Relaxed point defects in Ho6RuO12 (R-3)

Each is one defect in a periodic cell, named by the atoms that it adds and removes. Nearby atoms may have rearranged, and its site needn't be the most stable one. Unless it was free, the lattice is the bulk crystal's, which may come from another functional.

One interstitial H atom (HHo6O12Ru, net moment 3 μB), relaxed in r2SCAN with the lattice free:
20
Lattice="4.8228 -2.834 -3.0525 -0.0222 5.7172 -3.1321 0.0376 -0.0656 9.2766" pbc="T T T"
Ru 0.045 5.608 -3.028
Ho 2.634 3.223 -2.893
O 3.612 1.212 -2.473
O 0.566 4.036 -2.056
O 1.665 -0.378 -1.015
O 2.928 3.15 -0.577
Ho 3.374 1.018 -0.216
Ho 0.887 3.581 0.227
O 4.097 -0.91 0.63
O 1.107 1.298 0.956
H 3.623 3.536 1.454
O 3.726 1.562 2.066
O 0.815 3.772 2.444
Ho 4.045 -0.569 2.814
Ho 1.508 1.825 3.277
O 2.004 -0.262 3.712
O 3.294 3.049 4.193
O 4.146 -1.488 5.064
O 1.264 1.633 5.561
Ho 2.188 -0.306 6.016
